Relaxed structures: R3c BiFeO3(11-20) on P-4m2 Ga2AsP(100) [zincblende (110)]

1 cell of BiFeO3(11-20) on 2 of Ga2AsP(100), with [1-10-1] along [001]; the film is strained by −0.2% and −0.9% in the plane and +0.5% along its normal. The learned potential PET-MAD placed the film on the substrate, for up to three pairs of terminations. DFT then relaxed up to 6 Å on each side of the interface, with the rest of the substrate held and the rest of the film rigid, and the same atoms of each slab alone.

The interface (12 As, 14 Bi, 14 Fe, 24 Ga, 42 O and 12 P atoms), relaxed in r2SCAN+rVV10:
118
Lattice="0 5.5611 0 -7.8245 0 0 0 0 56" pbc="T T F"
As -3.912 0.17 6.827
As 0 0.17 6.827
Ga -5.869 4.547 7.563
Ga -1.956 4.547 7.563
Ga -7.818 1.435 8.949
Ga -3.906 1.435 8.949
P -5.863 2.784 9.097
P -1.951 2.784 9.097
As -7.821 0.038 10.989
As -3.908 0.038 10.989
Ga -5.864 4.15 11.047
Ga -1.952 4.15 11.047
Ga -3.912 1.439 12.974
Ga 0 1.439 12.974
P -5.868 2.781 12.974
P -1.956 2.781 12.974
As -3.912 0 14.93
As 0 0 14.93
Ga -5.868 4.122 14.93
Ga -1.956 4.122 14.93
Ga -3.912 1.439 16.887
Ga 0 1.439 16.887
P -5.868 2.781 16.887
P -1.956 2.781 16.887
As -3.912 0 18.843
As 0 0 18.843
Ga -5.868 4.122 18.843
Ga -1.956 4.122 18.843
Ga -3.912 1.439 20.799
Ga 0 1.439 20.799
P -5.868 2.781 20.799
P -1.956 2.781 20.799
As -3.912 0 22.755
As 0 0 22.755
Ga -5.868 4.122 22.755
Ga -1.956 4.122 22.755
Ga -3.912 1.438 24.709
Ga -0.006 1.439 24.704
P -5.87 2.774 24.703
P -1.959 2.779 24.712
As -0.006 5.535 26.637
Ga -5.866 4.111 26.659
Ga -1.962 4.096 26.69
As -3.91 5.544 26.655
Ga -3.892 1.399 28.607
Ga -0.022 1.413 28.564
P -5.868 2.786 28.61
P -1.959 2.807 28.67
O -0.004 0.338 30.096
O -3.894 0.336 30.154
Bi -5.873 4.225 30.986
Bi -1.932 4.205 31.178
Fe -7.802 1.607 31.491
Fe -3.923 1.618 31.547
O -5.842 1.981 31.535
O -1.959 1.96 31.692
O -7.761 3.499 32.206
O -3.942 3.578 32.152
O -7.652 0.501 32.945
O -3.979 0.653 33.157
O -1.918 4.61 33.746
Fe -3.87 4.319 34.002
Fe -0.015 4.355 34.028
Bi -5.968 1.264 34.143
Bi -2.022 1.247 34.219
O -5.81 4.619 34.329
O -3.507 2.947 35.319
O -0.117 0.378 35.407
O -3.473 0.138 35.641
O -0.06 3.276 35.726
O -5.798 1.815 36.503
Fe -3.92 1.554 36.88
Fe -0.007 1.554 36.862
Bi -6.071 4.057 36.87
Bi -2.158 4.056 36.872
O -1.885 1.816 37.237
O -3.972 3.276 38.014
O -7.414 0.206 38.164
O -7.414 2.988 38.369
O -3.972 0.496 38.519
O -1.886 4.595 39.296
Bi -6.07 1.276 39.665
Bi -2.158 1.277 39.663
Fe -3.919 4.334 39.654
Fe -0.008 4.334 39.673
O -5.797 4.597 40.029
O -0.06 0.496 40.807
O -3.502 2.987 40.957
O -3.502 0.207 41.162
O -0.06 3.276 41.312
O -5.798 1.815 42.089
Fe -0.007 1.554 42.447
Fe -3.92 1.554 42.466
Bi -6.071 4.057 42.456
Bi -2.158 4.056 42.458
O -1.885 1.816 42.822
O -3.972 3.276 43.6
O -7.414 0.206 43.75
O -7.4 2.971 43.956
O -4.001 0.482 44.072
O -1.835 4.542 44.767
Bi -2.013 1.202 45.083
Bi -6.02 1.243 45.221
Fe -7.811 4.239 45.334
Fe -3.913 4.282 45.262
O -5.809 4.608 45.662
O -0.157 0.443 46.347
O -3.214 0.092 46.562
O -3.545 3.028 46.688
O -0.311 3.197 46.959
O -5.627 1.286 47.568
Fe -3.796 1.291 47.9
Fe -0.392 1.563 47.904
Bi -2.282 4.129 48.104
Bi -6.09 4.853 48.315
O -2.174 1.923 48.59
O -4.076 5.275 49.04
O -7.606 0.466 49.2

The strained slab of R3c BiFeO3(11-20) alone (14 Bi, 14 Fe and 42 O atoms), relaxed in r2SCAN+rVV10:
70
Lattice="0 5.5611 0 -7.8245 0 0 0 0 33.6" pbc="T T F"
O -3.742 0.186 7.336
O -0.113 5.287 7.385
O -5.966 1.928 7.849
Bi -2.086 4.75 8.21
Bi -6.107 4.143 8.332
Fe -7.69 1.332 8.455
Fe -4.172 1.54 8.496
O -1.788 1.282 8.823
O -4.168 3.237 9.489
O -7.454 3.037 9.705
O -7.111 0.136 9.829
O -4.125 0.506 10.134
O -1.881 4.635 10.704
Fe -3.903 4.259 11.109
Bi -2.104 1.255 11.222
Fe -7.81 4.293 11.18
Bi -5.95 1.247 11.324
O -5.773 4.59 11.703
O -0.144 0.497 12.346
O -3.462 2.97 12.483
O -3.439 0.175 12.705
O -0.052 3.27 12.86
O -5.79 1.809 13.637
Fe -7.823 1.548 13.995
Fe -3.912 1.548 14.013
Bi -6.063 4.051 14.004
Bi -2.151 4.05 14.005
O -1.877 1.81 14.37
O -3.965 3.27 15.148
O -7.406 0.201 15.298
O -7.407 2.982 15.502
O -3.964 0.49 15.652
O -1.878 4.589 16.429
Bi -6.063 1.27 16.798
Bi -2.151 1.271 16.797
Fe -3.911 4.328 16.788
Fe 0 4.329 16.806
O -5.79 4.591 17.163
O -0.052 0.49 17.941
O -3.494 2.981 18.091
O -3.494 0.202 18.295
O -0.052 3.27 18.445
O -5.79 1.809 19.222
Fe -7.823 1.548 19.581
Fe -3.912 1.548 19.599
Bi -6.063 4.051 19.589
Bi -2.151 4.05 19.591
O -1.877 1.81 19.956
O -3.965 3.27 20.733
O -7.406 0.201 20.883
O -7.392 2.965 21.09
O -3.993 0.477 21.205
O -1.827 4.536 21.9
Bi -2.005 1.196 22.216
Bi -6.012 1.237 22.354
Fe -3.905 4.276 22.395
Fe -7.803 4.234 22.467
O -5.801 4.602 22.795
O -0.149 0.438 23.481
O -3.206 0.087 23.695
O -3.537 3.022 23.822
O -0.303 3.191 24.092
O -5.619 1.28 24.701
Fe -3.788 1.285 25.033
Fe -0.385 1.557 25.037
Bi -2.274 4.123 25.238
Bi -6.082 4.847 25.449
O -2.166 1.917 25.723
O -4.068 5.27 26.174
O -7.599 0.46 26.333

The interface (12 As, 14 Bi, 14 Fe, 24 Ga, 42 O and 12 P atoms), relaxed in r2SCAN+rVV10:
118
Lattice="0 5.5611 0 -7.8245 0 0 0 0 56" pbc="T T F"
P -5.868 2.947 6.879
P -1.956 2.947 6.879
Ga -3.914 1.808 7.42
Ga -0.001 1.808 7.42
Ga -5.863 4.116 8.946
Ga -1.951 4.116 8.946
As -7.82 5.553 8.99
As -3.908 5.553 8.99
P -5.867 2.796 10.947
P -1.955 2.796 10.947
Ga -7.823 1.444 10.961
Ga -3.91 1.444 10.961
As -3.912 0 12.908
As 0 0 12.908
Ga -5.868 4.122 12.908
Ga -1.956 4.122 12.908
Ga -3.912 1.439 14.864
Ga 0 1.439 14.864
P -5.868 2.781 14.864
P -1.956 2.781 14.864
As -3.912 0 16.82
As 0 0 16.82
Ga -5.868 4.122 16.82
Ga -1.956 4.122 16.82
Ga -3.912 1.439 18.776
Ga 0 1.439 18.776
P -5.868 2.781 18.776
P -1.956 2.781 18.776
As -3.912 0 20.732
As 0 0 20.732
Ga -5.868 4.122 20.732
Ga -1.956 4.122 20.732
Ga -3.912 1.439 22.689
Ga 0 1.439 22.689
P -5.868 2.781 22.689
P -1.956 2.781 22.689
As -0.003 0.001 24.648
Ga -5.869 4.132 24.63
Ga -1.964 4.134 24.624
As -3.917 0.007 24.655
P -1.967 2.762 26.547
Ga -3.922 1.422 26.637
Ga -0.004 1.442 26.607
P -5.871 2.769 26.566
Ga -5.856 4.096 28.502
Ga -1.983 4.111 28.457
As -3.921 0.032 28.629
As -0.005 0.015 28.565
O -1.96 3.074 30.014
O -5.871 3.071 30.074
Bi -0.019 1.419 31.005
Bi -3.899 1.392 31.185
Fe -1.952 4.337 31.42
Fe -5.893 4.348 31.477
O -7.814 4.71 31.516
O -3.931 4.685 31.652
O -5.906 0.739 32.123
O -1.913 0.657 32.179
O -1.809 3.229 32.883
O -5.949 3.379 33.093
O -3.892 1.776 33.713
Fe -5.847 1.492 33.972
Fe -1.988 1.528 33.997
Bi -0.118 4 34.069
Bi -3.998 3.983 34.159
O -7.787 1.789 34.27
O -5.482 0.113 35.275
O -2.093 3.112 35.352
O -5.454 2.867 35.588
O -2.034 0.444 35.678
O -7.772 4.543 36.455
Bi -4.132 1.224 36.824
Bi -0.22 1.225 36.822
Fe -5.894 4.282 36.832
Fe -1.981 4.282 36.813
O -3.859 4.545 37.188
O -5.946 0.444 37.966
O -1.563 2.935 38.116
O -1.564 0.156 38.321
O -5.946 3.224 38.47
O -3.86 1.763 39.248
Fe -5.893 1.502 39.606
Fe -1.982 1.502 39.624
Bi -4.133 4.005 39.615
Bi -0.22 4.005 39.616
O -7.771 1.764 39.981
O -2.034 3.224 40.759
O -5.476 0.155 40.909
O -5.476 2.936 41.113
O -2.034 0.444 41.263
O -7.772 4.543 42.04
Bi -4.132 1.224 42.409
Bi -0.22 1.225 42.407
Fe -5.894 4.282 42.417
Fe -1.981 4.282 42.399
O -3.859 4.545 42.774
O -5.946 0.444 43.552
O -1.563 2.935 43.702
O -1.549 0.139 43.908
O -5.975 3.211 44.023
O -3.809 1.709 44.719
Bi -3.987 3.931 45.035
Fe -5.887 1.449 45.214
Bi -0.169 3.972 45.172
Fe -1.96 1.407 45.286
O -7.783 1.775 45.613
O -2.131 3.172 46.299
O -5.188 2.821 46.514
O -5.519 0.195 46.64
O -2.285 0.365 46.91
O -7.601 4.015 47.519
Fe -5.77 4.02 47.852
Fe -2.366 4.292 47.856
Bi -4.256 1.297 48.056
Bi -0.239 2.02 48.267
O -4.148 4.652 48.541
O -6.05 2.443 48.992
O -1.756 3.195 49.151

The interface (12 As, 14 Bi, 14 Fe, 24 Ga, 42 O and 12 P atoms), relaxed in r2SCAN+rVV10:
118
Lattice="0 5.5611 0 -7.8245 0 0 0 0 56" pbc="T T F"
As -3.912 0.17 6.687
As 0 0.17 6.687
Ga -5.869 4.547 7.422
Ga -1.956 4.547 7.422
Ga -7.818 1.435 8.809
Ga -3.906 1.435 8.809
P -5.863 2.784 8.956
P -1.951 2.784 8.956
As -7.821 0.038 10.848
As -3.908 0.038 10.848
Ga -5.864 4.15 10.906
Ga -1.952 4.15 10.906
Ga -3.912 1.439 12.834
Ga 0 1.439 12.834
P -5.868 2.781 12.834
P -1.956 2.781 12.834
As -3.912 0 14.79
As 0 0 14.79
Ga -5.868 4.122 14.79
Ga -1.956 4.122 14.79
Ga -3.912 1.439 16.746
Ga 0 1.439 16.746
P -5.868 2.781 16.746
P -1.956 2.781 16.746
As -3.912 0 18.702
As 0 0 18.702
Ga -5.868 4.122 18.702
Ga -1.956 4.122 18.702
Ga -3.912 1.439 20.658
Ga 0 1.439 20.658
P -5.868 2.781 20.658
P -1.956 2.781 20.658
As -3.912 0 22.614
As 0 0 22.614
Ga -5.868 4.122 22.614
Ga -1.956 4.122 22.614
P -5.86 2.773 24.533
Ga -3.892 1.431 24.583
Ga -0.022 1.467 24.558
P -1.967 2.794 24.556
Ga -5.884 4.277 26.346
As -0.054 0.014 26.496
Ga -1.942 4.079 26.54
As -3.866 0.005 26.565
P -5.929 2.867 28.155
Ga -3.925 1.656 28.345
Ga -7.799 1.468 28.413
P -1.892 2.826 28.532
O -7.295 0.923 30.146
O -4.332 1.448 30.207
O -4.089 4.242 30.707
Bi -5.833 2.928 30.796
Bi -2.349 3.25 31.416
O -2.004 0.015 31.639
Fe -3.863 0.356 31.671
Fe -0.192 0.427 31.748
O -3.965 2.116 32.671
O -7.286 4.58 32.739
O -7.73 1.733 33.035
O -4.194 5.027 33.333
O -1.978 3.588 33.853
Fe -0.075 3.191 34.207
Fe -4.029 3.212 34.257
Bi -6.174 0.155 34.354
Bi -2.229 0.182 34.451
O -5.912 3.499 34.751
O -0.251 4.992 35.455
O -3.567 1.897 35.614
O -3.523 4.657 35.854
O -0.17 2.216 35.971
O -5.909 0.755 36.748
Fe -4.03 0.494 37.125
Fe -0.117 0.494 37.106
Bi -6.181 2.997 37.115
Bi -2.269 2.996 37.117
O -1.996 0.756 37.481
O -4.083 2.216 38.259
O -7.525 4.708 38.409
O -7.525 1.928 38.614
O -4.082 4.997 38.764
O -1.996 3.535 39.541
Bi -6.181 0.216 39.91
Bi -2.269 0.217 39.908
Fe -4.029 3.274 39.899
Fe -0.118 3.274 39.917
O -5.908 3.537 40.274
O -0.171 4.997 41.052
O -3.612 1.927 41.202
O -3.613 4.709 41.407
O -0.17 2.216 41.556
O -5.909 0.755 42.334
Fe -4.03 0.494 42.71
Fe -0.117 0.494 42.692
Bi -6.181 2.997 42.701
Bi -2.269 2.996 42.702
O -1.996 0.756 43.067
O -4.083 2.216 43.845
O -7.525 4.708 43.995
O -7.52 1.91 44.16
O -4.119 5.027 44.358
O -2.046 3.515 45.092
Bi -6.236 0.207 45.439
Bi -2.27 0.227 45.487
Fe -0.177 3.25 45.468
Fe -3.981 3.26 45.505
O -5.853 3.539 45.849
O -0.204 4.926 46.517
O -3.575 1.821 46.74
O -0.122 2.152 46.982
O -3.539 4.666 47.071
O -6.07 0.48 48.13
Fe -4.155 0.477 48.12
Bi -6.184 2.81 48.112
Fe -0.034 5.39 48.343
Bi -2.113 2.634 48.547
O -1.501 0.681 48.903
O -7.701 3.796 49.248
O -3.914 1.725 49.397

The strained slab of R3c BiFeO3(11-20) alone (14 Bi, 14 Fe and 42 O atoms), relaxed in r2SCAN+rVV10:
70
Lattice="0 5.5611 0 -7.8245 0 0 0 0 32" pbc="T T F"
O -3.855 1.703 6.258
O -3.881 4.225 6.647
Bi -5.553 2.791 6.975
O -6.116 0.628 7.179
Fe -4.098 0.248 7.534
Bi -2.373 2.839 7.499
O -1.92 0.561 7.817
Fe -0.016 0.411 7.945
O -4.223 2.357 8.68
O -7.376 4.511 8.966
O -7.651 1.71 9.262
O -4.176 5.129 9.349
O -2.035 3.526 9.864
Fe -0.112 3.213 10.343
Bi -2.24 0.202 10.421
Fe -4.044 3.309 10.41
Bi -6.164 0.183 10.491
O -5.899 3.518 10.894
O -0.275 4.999 11.569
O -3.555 1.911 11.677
O -3.537 4.684 11.912
O -0.172 2.238 12.071
O -5.91 0.776 12.848
Fe -4.032 0.516 13.225
Fe -0.118 0.515 13.207
Bi -6.183 3.019 13.216
Bi -2.27 3.018 13.217
O -1.997 0.778 13.582
O -4.084 2.238 14.36
O -7.526 4.729 14.51
O -7.526 1.95 14.714
O -4.084 5.019 14.864
O -1.998 3.557 15.641
Bi -6.182 0.237 16.01
Bi -2.271 0.238 16.008
Fe -4.031 3.296 16
Fe -0.119 3.296 16.018
O -5.909 3.559 16.375
O -0.172 5.019 17.152
O -3.614 1.949 17.302
O -3.614 4.731 17.507
O -0.172 2.238 17.657
O -5.91 0.776 18.434
Fe -4.032 0.516 18.811
Fe -0.118 0.515 18.792
Bi -6.183 3.019 18.801
Bi -2.27 3.018 18.803
O -1.997 0.778 19.167
O -4.084 2.238 19.945
O -7.526 4.729 20.095
O -7.521 1.931 20.26
O -4.12 5.048 20.458
O -2.047 3.536 21.193
Bi -6.237 0.229 21.54
Bi -2.272 0.249 21.587
Fe -3.982 3.282 21.606
Fe -0.178 3.272 21.569
O -5.854 3.561 21.95
O -0.206 4.947 22.618
O -3.577 1.842 22.841
O -0.123 2.174 23.082
O -3.541 4.688 23.172
O -6.071 0.502 24.23
Fe -4.156 0.499 24.221
Bi -6.186 2.832 24.213
Fe -0.036 5.412 24.444
Bi -2.114 2.655 24.648
O -1.502 0.703 25.004
O -7.702 3.817 25.348
O -3.915 1.747 25.497
